Relaxed structures from a DFT study of these cases:
- a Si vacancy with added 2 H near the interface of SiO2 on Si(001) (model 3)
- a Si vacancy near the interface of SiO2 on Si(001) (model 3)

They can include metastable forms and reference structures, such as a clean host or a free molecule. Learned potentials proposed many of the starting structures, and made any amorphous part.

A periodic cell (H8O69Si132, charge -1, net moment 1 μB), relaxed in r2SCAN:
209
Lattice="10.8886 0 0 0 10.8886 0 0.5359 0.1607 30.0152" pbc="T T T"
O 2.811 8.185 0.134
O 8.324 2.694 0.227
Si 4.393 4.11 0.635
Si 1.655 7.096 0.597
Si 3.932 9.307 0.613
Si 1.285 1.282 0.714
Si 9.136 9.094 0.734
Si 7.248 1.559 0.763
Si 9.434 3.767 0.818
Si 7.45 7.372 0.756
Si 2.812 5.408 1.846
Si 5.575 8.202 1.933
Si 2.832 0.026 1.959
Si 5.675 2.767 2.044
Si 8.322 5.51 1.953
Si 0.088 8.201 1.958
Si 8.296 10.838 2.086
Si 0.044 2.616 2.168
Si 4.23 1.378 3.317
Si 1.487 4.08 3.32
Si 4.219 6.757 3.257
Si 1.456 9.558 3.337
Si 6.985 4.154 3.39
Si 9.712 6.778 3.365
Si 6.839 9.557 3.401
Si 9.63 1.258 3.509
Si 2.848 8.144 4.632
Si 2.858 2.727 4.684
Si 0.156 5.423 4.732
Si 5.556 5.457 4.713
Si 8.276 8.152 4.681
Si 5.531 0.033 4.757
Si 8.291 2.726 4.753
Si 0.144 10.835 4.807
Si 1.507 1.362 6.081
Si 6.916 1.379 6.107
Si 4.207 4.084 6.07
Si 9.678 4.061 6.096
Si 1.512 6.804 6.061
Si 6.927 6.808 6.074
Si 4.172 9.511 6.056
Si 9.63 9.477 6.1
Si 5.562 2.738 7.448
Si 2.849 5.442 7.439
Si 8.294 5.428 7.425
Si 11.013 8.13 7.439
Si 5.552 8.172 7.423
Si 2.836 10.873 7.441
Si 8.284 10.872 7.443
Si 0.145 2.698 7.454
Si 9.666 1.327 8.809
Si 4.2 1.365 8.78
Si 1.499 4.064 8.806
Si 6.942 4.08 8.81
Si 4.203 6.812 8.805
Si 9.66 6.767 8.799
Si 1.47 9.508 8.804
Si 6.906 9.522 8.8
Si 5.57 5.453 10.148
Si 8.267 8.122 10.129
Si 5.551 10.915 10.137
Si 2.878 2.724 10.17
Si 8.306 2.691 10.154
Si 11.008 5.395 10.162
Si 2.83 8.166 10.183
Si 11.017 10.851 10.19
Si 1.53 1.338 11.518
Si 6.873 1.397 11.511
Si 4.28 4.06 11.534
Si 9.632 4.067 11.541
Si 1.484 6.743 11.527
Si 6.951 6.757 11.538
Si 9.614 9.458 11.502
Si 4.189 9.583 11.514
Si 11.06 2.707 12.842
Si 5.586 8.217 12.8
Si 8.205 10.839 12.792
Si 5.8 2.943 12.938
Si 8.082 5.2 12.921
Si 2.923 5.427 12.888
Si 10.897 8.005 12.858
Si 2.883 10.933 12.964
Si 9.613 1.298 14.049
Si 1.395 9.409 14.1
Si 1.571 4.035 14.231
Si 4.239 6.944 14.199
Si 4.356 1.497 14.264
Si 9.525 6.62 14.271
Si 6.895 9.517 14.254
H 6.715 5.221 15.051
H 7.587 3.551 15.166
Si 10.879 10.736 15.37
Si 2.77 8.194 15.529
Si 11.076 5.363 15.581
Si 8.272 8.149 15.615
Si 8.537 2.546 15.685
Si 3.136 2.954 15.688
Si 5.603 10.937 15.651
Si 5.684 5.998 15.784
O 1.082 0.848 16.079
Si 4.23 4.627 16.85
Si 10.239 3.608 16.878
Si 1.778 6.534 16.883
Si 3.993 9.676 16.851
Si 9.418 9.706 16.891
Si 7.305 1.076 16.989
Si 0.951 1.968 17.237
O 2.49 2.498 17.196
Si 6.909 7.271 17.34
O 2.974 5.542 17.418
O 8.32 10.774 17.511
H 3.095 10.606 17.59
O 5.025 3.96 18.113
O 1.097 7.143 18.239
O 10.05 8.959 18.212
O 6.783 1.96 18.274
H 9.85 3.974 18.257
Si 5.362 8.643 18.401
O 0.441 1.176 18.566
Si 6.327 3.394 18.868
O 7.556 4.468 18.869
O 9.559 6.42 18.953
Si 10.636 7.642 18.953
Si 7.973 6.036 19.118
O 5.929 9.932 19.267
O 4.743 7.612 19.546
Si 10.967 1.221 20.132
O 5.863 3.154 20.391
O 9.367 1.169 20.473
O 11.036 8.105 20.459
O 0.683 2.599 20.696
O 7.723 6.314 20.72
O 4.641 0.836 20.833
Si 5.639 10.461 20.765
O 0.716 10.758 20.779
O 3.269 3.029 21.005
Si 4.724 2.398 21.242
Si 4.569 7.719 21.153
O 1.586 4.992 21.419
Si 10.927 9.419 21.393
O 7.044 10.947 21.38
O 3.048 7.299 21.519
Si 8.614 0.268 21.604
Si 1.791 3.371 21.57
O 4.942 9.242 21.592
O 9.345 9.711 21.635
O 5.526 6.713 21.977
Si 7.019 6.131 22.165
Si 2.346 6.091 22.332
O 6.998 4.579 22.652
O 5.202 2.577 22.784
O 0.765 9.151 22.805
O 8.78 0.983 23.043
O 1.553 2.845 23.077
O 3.496 5.257 23.115
O 7.733 6.985 23.35
O 1.369 6.692 23.465
Si 6.219 3.527 23.612
H 2.014 3.262 23.813
Si 0.675 8.054 23.979
O 10.04 7.713 24.306
O 7.221 2.568 24.441
Si 8.104 1.21 24.484
O 5.363 4.39 24.686
Si 3.932 5.128 24.655
Si 8.582 7.212 24.706
O 7.194 10.801 24.892
O 2.762 4.203 25.307
O 4.032 6.582 25.338
O 1.376 8.626 25.301
O 9.322 1.423 25.528
O 8.689 5.803 25.518
O 7.957 8.368 25.665
O 5.441 8.83 25.709
Si 6.886 9.562 25.903
H 2.842 10.608 25.87
O 0.757 2.69 26.148
Si 4.55 7.667 26.425
Si 2.159 9.447 26.449
Si 10.159 2.23 26.641
Si 2.036 3.566 26.604
O 9.354 3.603 26.977
Si 8.96 5.18 26.989
O 3.265 8.413 27.072
O 3.113 2.612 27.332
O 5.281 4.151 27.419
O 6.929 10.192 27.4
O 5.414 6.833 27.525
O 1.628 4.787 27.57
O 1.107 9.969 27.565
O 5.368 1.442 27.733
O 10.178 6.024 27.677
O 7.6 5.341 27.84
O 10.36 1.192 27.876
Si 4.563 2.814 28.014
Si 6.016 5.439 28.103
Si 6.149 0.224 28.482
Si 0.573 5.523 28.546
Si 11.02 10.766 28.58
O 9.909 9.736 29.167
O 1.37 6.721 29.278
H 7.698 7.302 29.336
O 5.097 10.173 29.28
O 7.211 0.917 29.472
O 4.407 3.107 29.599
O 10.904 4.433 29.59
H 2.337 2.368 29.718
O 5.749 5.356 29.704
O 0.939 0.332 29.899

A periodic cell (H8O69Si132, charge +2), relaxed in r2SCAN:
209
Lattice="10.8886 0 0 0 10.8886 0 0.5359 0.1607 30.0152" pbc="T T T"
O 2.779 8.212 0.155
O 8.297 2.714 0.252
Si 4.377 4.108 0.594
Si 1.626 7.112 0.569
Si 3.909 9.332 0.595
Si 1.253 1.298 0.685
Si 7.224 1.566 0.743
Si 7.413 7.383 0.743
Si 9.106 9.108 0.705
Si 9.411 3.792 0.811
Si 2.791 5.418 1.838
Si 5.546 8.218 1.94
Si 2.796 0.051 1.961
Si 5.637 2.771 2.049
Si 8.278 5.531 1.972
Si 0.051 8.218 1.962
Si 8.273 10.848 2.093
Si 10.912 2.63 2.17
Si 4.175 6.779 3.245
Si 4.187 1.399 3.322
Si 1.452 4.109 3.312
Si 1.416 9.582 3.325
Si 6.926 4.173 3.386
Si 9.673 6.808 3.372
Si 6.805 9.58 3.401
Si 9.59 1.289 3.5
Si 2.804 8.164 4.647
Si 2.811 2.755 4.703
Si 0.12 5.449 4.745
Si 5.499 5.483 4.734
Si 8.237 8.183 4.709
Si 5.492 0.056 4.773
Si 8.242 2.752 4.77
Si 0.099 10.856 4.822
Si 1.447 1.395 6.088
Si 6.865 1.41 6.12
Si 4.136 4.124 6.095
Si 9.627 4.096 6.098
Si 1.464 6.834 6.078
Si 6.88 6.828 6.077
Si 4.129 9.532 6.056
Si 9.582 9.519 6.125
Si 5.503 8.183 7.439
Si 2.787 10.898 7.447
Si 10.962 2.73 7.483
Si 5.511 2.781 7.475
Si 2.771 5.473 7.505
Si 8.248 5.46 7.453
Si 10.965 8.158 7.473
Si 8.234 10.924 7.493
Si 4.132 1.406 8.771
Si 6.893 4.122 8.834
Si 4.166 6.835 8.837
Si 9.601 6.802 8.831
Si 6.853 9.536 8.8
Si 1.419 9.55 8.811
Si 9.6 1.398 8.868
Si 1.367 4.11 8.864
Si 5.479 10.923 10.119
Si 2.781 2.749 10.167
Si 5.551 5.488 10.215
Si 2.774 8.194 10.192
Si 8.235 8.174 10.167
Si 10.968 10.899 10.216
Si 8.227 2.773 10.255
Si 10.858 5.427 10.291
Si 6.833 1.343 11.49
Si 1.438 1.408 11.545
Si 4.169 4.094 11.504
Si 1.44 6.776 11.533
Si 9.584 9.513 11.533
Si 4.102 9.643 11.499
Si 6.888 6.875 11.595
Si 9.421 4.155 11.777
Si 5.523 8.342 12.808
Si 5.45 2.66 12.852
Si 10.984 2.769 12.918
Si 2.886 5.478 12.901
Si 10.925 8.091 12.868
Si 8.19 10.879 12.855
Si 2.793 10.956 12.967
Si 7.991 5.616 13.298
H 6.367 3.55 13.623
Si 9.594 1.328 14.129
Si 1.414 9.442 14.138
Si 1.564 4.069 14.242
Si 4.288 6.95 14.161
Si 6.894 9.548 14.298
Si 4.224 1.361 14.379
Si 9.679 6.817 14.427
H 7.574 3.58 15.303
Si 6.062 5.855 15.306
Si 10.925 10.785 15.436
Si 2.843 8.217 15.523
Si 3.124 2.978 15.697
Si 11.159 5.392 15.666
Si 8.315 8.257 15.694
Si 8.555 2.578 15.8
Si 5.641 10.933 15.751
O 1.133 0.936 16.072
Si 4.491 4.63 16.575
Si 1.953 6.533 16.885
Si 4.039 9.643 16.901
Si 10.278 3.651 16.953
Si 9.51 9.746 16.99
Si 7.367 1.076 17.116
O 2.517 2.602 17.219
O 3.323 5.654 17.175
Si 6.96 7.097 17.22
Si 0.995 2.009 17.288
O 8.418 10.805 17.619
H 3.128 10.54 17.666
O 5.32 4.014 17.819
O 10.242 8.918 18.186
H 9.932 4.01 18.339
O 1.263 7.043 18.274
O 6.843 1.929 18.402
Si 5.409 8.497 18.364
O 0.497 1.163 18.573
Si 6.407 3.428 18.852
O 7.69 4.431 18.924
O 9.656 6.424 18.938
Si 10.791 7.596 18.969
Si 8.08 6.011 19.121
O 6.038 9.79 19.18
O 4.795 7.493 19.506
Si 10.993 1.186 20.15
O 5.703 3.32 20.28
O 9.39 1.086 20.439
O 11.175 8.073 20.46
O 4.782 0.847 20.626
O 0.645 2.588 20.707
O 7.756 6.355 20.684
Si 5.699 10.409 20.655
O 0.776 10.734 20.779
O 3.219 2.886 21.033
Si 4.581 7.686 21.115
Si 4.729 2.377 21.162
O 7.096 10.824 21.324
O 1.619 4.953 21.396
Si 11.009 9.385 21.403
O 3.067 7.253 21.471
O 4.899 9.243 21.46
Si 8.655 0.173 21.579
Si 1.768 3.332 21.593
O 9.415 9.63 21.593
O 5.565 6.739 21.966
Si 7.051 6.138 22.14
Si 2.374 6.056 22.311
O 7.012 4.577 22.587
O 5.29 2.516 22.674
O 0.818 9.129 22.826
O 8.808 0.886 23.014
O 1.491 2.848 23.104
O 3.531 5.224 23.086
O 7.769 6.974 23.327
Si 6.256 3.493 23.538
O 1.411 6.664 23.45
H 1.964 3.256 23.836
Si 0.709 8.015 23.985
O 10.073 7.666 24.301
Si 8.134 1.181 24.445
O 7.279 2.551 24.36
O 5.376 4.308 24.632
Si 3.969 5.094 24.626
Si 8.603 7.197 24.693
O 7.205 10.801 24.895
O 2.78 4.21 25.307
O 4.102 6.544 25.316
O 1.386 8.575 25.324
O 9.348 1.41 25.492
O 8.667 5.786 25.511
O 7.984 8.363 25.647
O 5.461 8.818 25.695
Si 6.906 9.549 25.886
H 2.842 10.582 25.876
O 0.768 2.696 26.13
Si 4.58 7.646 26.401
Si 2.177 9.41 26.452
Si 10.172 2.221 26.605
Si 2.046 3.565 26.589
O 9.361 3.584 26.974
Si 8.958 5.159 26.971
O 3.293 8.378 27.066
O 3.114 2.6 27.324
O 5.287 4.147 27.411
O 6.934 10.167 27.401
O 5.443 6.832 27.524
O 1.638 4.762 27.595
O 1.137 9.927 27.596
O 5.38 1.44 27.721
O 10.179 6.013 27.655
O 10.379 1.179 27.848
O 7.619 5.318 27.864
Si 4.566 2.808 27.985
Si 6.032 5.433 28.085
Si 6.152 0.216 28.453
Si 0.568 5.525 28.521
Si 11.028 10.757 28.552
O 9.898 9.744 29.159
O 1.354 6.736 29.264
H 7.652 7.298 29.33
O 5.09 10.191 29.285
O 7.204 0.909 29.472
O 4.401 3.094 29.584
O 10.888 4.479 29.618
H 2.307 2.4 29.705
O 5.745 5.354 29.698
O 0.913 0.334 29.903

A periodic cell (H8O69Si132, charge -1, net moment 1 μB), relaxed in r2SCAN:
209
Lattice="10.8886 0 0 0 10.8886 0 0.5359 0.1607 30.0152" pbc="T T T"
O 2.811 8.187 0.135
O 8.324 2.697 0.23
Si 4.393 4.111 0.637
Si 1.654 7.099 0.599
Si 3.932 9.309 0.615
Si 1.285 1.285 0.717
Si 9.136 9.096 0.736
Si 7.248 1.561 0.765
Si 9.434 3.77 0.821
Si 7.449 7.374 0.759
Si 2.812 5.41 1.847
Si 5.574 8.205 1.935
Si 2.832 0.028 1.96
Si 5.675 2.768 2.046
Si 8.321 5.512 1.955
Si 0.088 8.203 1.961
Si 8.296 10.84 2.089
Si 0.043 2.618 2.171
Si 4.23 1.38 3.319
Si 1.487 4.082 3.322
Si 4.219 6.759 3.259
Si 1.456 9.56 3.339
Si 6.985 4.156 3.392
Si 9.712 6.78 3.367
Si 6.839 9.559 3.404
Si 9.63 1.26 3.511
Si 2.848 8.146 4.634
Si 2.859 2.729 4.686
Si 0.156 5.425 4.734
Si 5.557 5.459 4.715
Si 8.277 8.154 4.683
Si 5.531 0.035 4.759
Si 8.291 2.728 4.755
Si 0.144 10.837 4.809
Si 1.508 1.363 6.083
Si 6.916 1.381 6.109
Si 4.208 4.086 6.072
Si 9.679 4.063 6.098
Si 1.512 6.805 6.063
Si 6.928 6.81 6.076
Si 4.173 9.512 6.058
Si 9.63 9.478 6.102
Si 2.85 5.444 7.442
Si 8.295 5.429 7.427
Si 11.014 8.132 7.441
Si 5.553 8.174 7.425
Si 2.837 10.874 7.443
Si 8.285 10.874 7.444
Si 0.146 2.7 7.456
Si 5.563 2.74 7.451
Si 9.667 1.328 8.81
Si 4.2 1.366 8.782
Si 1.5 4.066 8.808
Si 6.943 4.082 8.812
Si 4.204 6.814 8.807
Si 9.661 6.769 8.801
Si 1.471 9.509 8.806
Si 6.907 9.524 8.802
Si 8.268 8.123 10.13
Si 5.552 10.917 10.14
Si 2.879 2.725 10.172
Si 8.308 2.693 10.156
Si 11.009 5.397 10.164
Si 5.572 5.455 10.151
Si 2.831 8.167 10.185
Si 11.018 10.853 10.192
Si 1.531 1.341 11.52
Si 6.875 1.399 11.513
Si 4.281 4.063 11.536
Si 9.633 4.069 11.543
Si 1.484 6.745 11.529
Si 6.953 6.759 11.541
Si 9.615 9.46 11.504
Si 4.19 9.585 11.516
Si 11.062 2.709 12.843
Si 5.587 8.218 12.802
Si 8.207 10.841 12.795
Si 5.8 2.945 12.939
Si 8.082 5.201 12.924
Si 2.923 5.43 12.891
Si 10.898 8.007 12.86
Si 2.884 10.936 12.966
Si 9.615 1.3 14.051
Si 1.395 9.412 14.101
Si 1.572 4.036 14.234
Si 4.239 6.946 14.202
Si 4.356 1.499 14.266
Si 9.525 6.622 14.273
Si 6.896 9.519 14.256
H 6.716 5.223 15.051
H 7.59 3.555 15.168
Si 10.88 10.739 15.373
Si 2.771 8.197 15.531
Si 11.077 5.365 15.583
Si 8.273 8.15 15.618
Si 8.539 2.549 15.687
Si 3.136 2.957 15.692
Si 5.604 10.94 15.652
Si 5.686 6 15.786
O 1.082 0.851 16.082
Si 10.24 3.611 16.881
Si 4.231 4.63 16.852
Si 1.779 6.537 16.885
Si 3.994 9.68 16.851
Si 9.418 9.708 16.893
Si 7.306 1.079 16.989
Si 0.951 1.97 17.241
O 2.49 2.501 17.199
Si 6.91 7.272 17.343
O 2.975 5.545 17.419
O 8.321 10.778 17.512
H 3.096 10.609 17.592
O 5.026 3.964 18.117
O 1.097 7.147 18.24
O 10.049 8.961 18.216
O 6.783 1.963 18.273
H 9.848 3.978 18.259
Si 5.362 8.644 18.4
O 0.443 1.177 18.57
Si 6.327 3.396 18.871
O 7.556 4.47 18.874
O 9.56 6.422 18.953
Si 10.636 7.644 18.955
Si 7.974 6.037 19.121
O 5.93 9.931 19.269
O 4.738 7.613 19.543
Si 10.967 1.219 20.135
O 5.862 3.151 20.393
O 9.366 1.166 20.473
O 11.037 8.104 20.462
O 0.681 2.597 20.704
O 7.727 6.315 20.724
O 4.641 0.833 20.836
Si 5.639 10.459 20.767
O 0.717 10.756 20.782
O 3.269 3.026 21.005
Si 4.565 7.717 21.15
Si 4.723 2.396 21.244
O 1.584 4.988 21.427
Si 10.928 9.417 21.397
O 7.044 10.945 21.383
O 3.045 7.296 21.518
Si 8.614 0.266 21.606
Si 1.792 3.367 21.575
O 4.941 9.238 21.592
O 9.345 9.709 21.638
O 5.523 6.707 21.969
Si 7.015 6.13 22.165
Si 2.346 6.089 22.334
O 6.996 4.577 22.652
O 5.2 2.575 22.785
O 0.767 9.149 22.808
O 8.782 0.982 23.044
O 1.56 2.837 23.082
O 3.498 5.256 23.116
O 7.719 6.984 23.355
O 1.372 6.691 23.469
Si 6.217 3.525 23.613
H 2.016 3.257 23.818
Si 0.671 8.051 23.981
O 10.034 7.706 24.293
O 7.222 2.567 24.441
Si 8.106 1.211 24.485
O 5.362 4.386 24.689
Si 3.933 5.129 24.656
Si 8.577 7.21 24.706
O 7.197 10.802 24.894
O 2.76 4.208 25.31
O 4.038 6.584 25.336
O 1.36 8.619 25.31
O 9.324 1.426 25.527
O 8.686 5.802 25.519
O 7.96 8.368 25.668
O 5.443 8.832 25.713
Si 6.889 9.563 25.906
H 2.834 10.603 25.858
O 0.758 2.694 26.152
Si 4.551 7.668 26.426
Si 2.154 9.445 26.448
Si 10.159 2.232 26.643
Si 2.037 3.569 26.607
O 9.352 3.603 26.98
Si 8.959 5.181 26.991
O 3.263 8.413 27.069
O 3.115 2.614 27.331
O 5.284 4.152 27.421
O 6.932 10.194 27.404
O 5.412 6.835 27.527
O 1.631 4.788 27.576
O 1.111 9.973 27.569
O 5.369 1.443 27.735
O 10.18 6.025 27.676
O 7.601 5.346 27.844
O 10.359 1.193 27.877
Si 4.564 2.816 28.015
Si 6.017 5.441 28.105
Si 6.15 0.226 28.484
Si 0.573 5.526 28.548
Si 11.021 10.769 28.583
O 9.91 9.738 29.169
O 1.369 6.725 29.28
H 7.697 7.305 29.339
O 5.098 10.175 29.283
O 7.212 0.92 29.473
O 4.408 3.108 29.6
O 10.903 4.438 29.593
H 2.337 2.371 29.72
O 5.749 5.358 29.706
O 0.937 0.336 29.901

A periodic cell (H8O69Si132, charge +1, net moment 1 μB), relaxed in r2SCAN:
209
Lattice="10.8886 0 0 0 10.8886 0 0.5359 0.1607 30.0152" pbc="T T T"
O 2.81 8.187 0.145
O 8.32 2.7 0.236
Si 4.388 4.106 0.622
Si 1.652 7.097 0.588
Si 3.93 9.31 0.609
Si 1.279 1.277 0.706
Si 9.131 9.091 0.725
Si 7.245 1.559 0.755
Si 9.434 3.77 0.817
Si 7.445 7.367 0.753
Si 2.81 5.406 1.836
Si 5.572 8.201 1.928
Si 2.827 0.026 1.956
Si 5.668 2.763 2.037
Si 8.317 5.511 1.955
Si 0.083 8.2 1.95
Si 8.293 10.836 2.078
Si 0.043 2.615 2.165
Si 4.214 6.754 3.246
Si 4.226 1.377 3.312
Si 1.485 4.081 3.31
Si 1.45 9.556 3.328
Si 6.975 4.148 3.383
Si 9.711 6.781 3.36
Si 6.837 9.556 3.392
Si 9.628 1.254 3.498
Si 2.844 8.143 4.619
Si 5.527 0.028 4.749
Si 2.851 2.726 4.675
Si 8.288 2.721 4.739
Si 0.157 5.424 4.722
Si 5.548 5.455 4.703
Si 8.274 8.156 4.672
Si 0.14 10.833 4.798
Si 4.167 9.505 6.044
Si 1.502 1.359 6.071
Si 6.913 1.374 6.095
Si 4.199 4.082 6.062
Si 9.675 4.059 6.075
Si 1.512 6.804 6.052
Si 6.924 6.804 6.055
Si 9.627 9.479 6.094
Si 5.556 2.734 7.431
Si 11.018 2.694 7.437
Si 2.848 5.447 7.435
Si 8.293 5.425 7.401
Si 11.017 8.135 7.426
Si 5.547 8.158 7.404
Si 2.833 10.87 7.426
Si 8.286 10.878 7.435
Si 9.658 1.335 8.81
Si 4.197 1.362 8.763
Si 1.488 4.054 8.784
Si 6.942 4.08 8.782
Si 4.208 6.808 8.805
Si 9.658 6.761 8.775
Si 1.47 9.509 8.794
Si 6.895 9.515 8.771
Si 2.859 2.711 10.144
Si 8.276 2.703 10.149
Si 5.581 5.428 10.139
Si 11.027 5.423 10.141
Si 8.296 8.145 10.091
Si 5.536 10.893 10.109
Si 2.835 8.17 10.17
Si 11.019 10.861 10.176
Si 1.527 1.339 11.512
Si 6.889 1.339 11.487
Si 9.68 4.019 11.527
Si 4.228 4.083 11.511
Si 1.503 6.748 11.524
Si 6.903 6.82 11.509
Si 9.619 9.47 11.488
Si 4.186 9.582 11.51
Si 8.506 5.637 12.721
Si 5.498 2.648 12.827
Si 10.947 8.057 12.825
Si 5.572 8.245 12.829
Si 8.219 10.824 12.802
Si 11.087 2.693 12.873
Si 2.921 5.444 12.907
Si 2.851 10.906 12.95
Si 9.632 1.27 14.05
Si 1.415 9.416 14.137
Si 1.581 4.047 14.241
Si 4.249 6.941 14.217
Si 6.899 9.528 14.267
Si 4.232 1.394 14.37
Si 9.655 6.765 14.408
H 7.603 3.528 14.916
H 6.738 5.226 14.981
Si 10.901 10.746 15.398
Si 2.791 8.192 15.548
Si 8.504 2.566 15.598
Si 11.122 5.359 15.628
Si 3.097 2.97 15.742
Si 8.261 8.208 15.671
Si 5.6 10.905 15.693
Si 5.723 5.986 15.761
O 1.089 0.895 16.073
Si 10.172 3.617 16.853
Si 4.262 4.63 16.861
Si 1.808 6.552 16.923
Si 3.991 9.661 16.896
Si 9.44 9.751 16.933
Si 7.295 1.117 16.977
O 2.421 2.568 17.236
Si 0.897 1.985 17.261
O 3.03 5.58 17.417
Si 6.917 7.248 17.359
O 8.353 10.854 17.49
H 3.083 10.615 17.589
O 5.051 3.98 18.12
H 9.745 3.993 18.212
O 1.106 7.171 18.25
O 10.052 8.977 18.234
O 6.8 1.997 18.255
Si 5.367 8.629 18.436
O 0.377 1.169 18.556
Si 6.341 3.411 18.9
O 7.568 4.482 18.892
O 9.572 6.438 18.955
Si 10.647 7.662 18.988
Si 7.995 6.041 19.163
O 5.945 9.924 19.268
O 4.758 7.587 19.555
Si 10.957 1.228 20.147
O 5.867 3.146 20.402
O 9.362 1.181 20.495
O 11.05 8.12 20.48
O 0.701 2.613 20.651
O 7.737 6.327 20.746
O 4.651 0.832 20.82
Si 5.647 10.457 20.777
O 0.723 10.768 20.776
O 3.277 3.026 21.001
Si 4.568 7.705 21.171
Si 4.724 2.39 21.259
O 1.589 4.994 21.407
Si 10.941 9.437 21.424
O 7.052 10.939 21.382
O 3.044 7.294 21.512
Si 8.617 0.274 21.632
Si 1.795 3.375 21.561
O 4.944 9.233 21.583
O 9.358 9.722 21.648
O 5.528 6.698 21.979
Si 7.019 6.125 22.196
Si 2.341 6.09 22.336
O 6.998 4.569 22.657
O 5.208 2.564 22.792
O 0.784 9.167 22.826
O 8.775 0.989 23.063
O 1.535 2.831 23.055
O 3.49 5.254 23.115
O 7.719 6.986 23.373
O 1.361 6.697 23.459
Si 6.217 3.521 23.628
H 1.98 3.237 23.807
Si 0.674 8.056 23.992
O 10.032 7.721 24.288
Si 8.098 1.208 24.509
O 7.217 2.567 24.462
O 5.354 4.389 24.688
Si 3.922 5.126 24.659
Si 8.585 7.214 24.722
O 7.189 10.797 24.9
O 2.75 4.199 25.303
O 4.024 6.58 25.341
O 1.363 8.608 25.325
O 8.698 5.802 25.524
O 9.313 1.415 25.552
O 7.964 8.367 25.683
O 5.443 8.822 25.709
Si 6.885 9.555 25.909
H 2.83 10.603 25.862
O 0.752 2.685 26.149
Si 4.546 7.664 26.427
Si 2.158 9.444 26.456
Si 2.03 3.561 26.602
Si 10.157 2.229 26.654
O 9.355 3.603 26.997
Si 8.959 5.178 26.997
O 3.268 8.416 27.081
O 3.108 2.608 27.332
O 5.278 4.149 27.423
O 6.926 10.184 27.41
O 5.408 6.832 27.531
O 1.625 4.779 27.576
O 1.117 9.97 27.582
O 5.367 1.442 27.734
O 10.173 6.026 27.692
O 7.599 5.343 27.847
O 10.366 1.198 27.896
Si 4.558 2.812 28.009
Si 6.014 5.439 28.099
Si 6.147 0.225 28.477
Si 0.573 5.524 28.543
Si 11.02 10.764 28.583
O 9.903 9.731 29.167
O 1.372 6.724 29.277
H 7.691 7.288 29.337
O 5.096 10.182 29.291
O 7.209 0.916 29.474
O 4.4 3.099 29.6
O 10.913 4.447 29.611
H 2.329 2.358 29.705
O 5.748 5.355 29.707
O 0.921 0.317 29.924
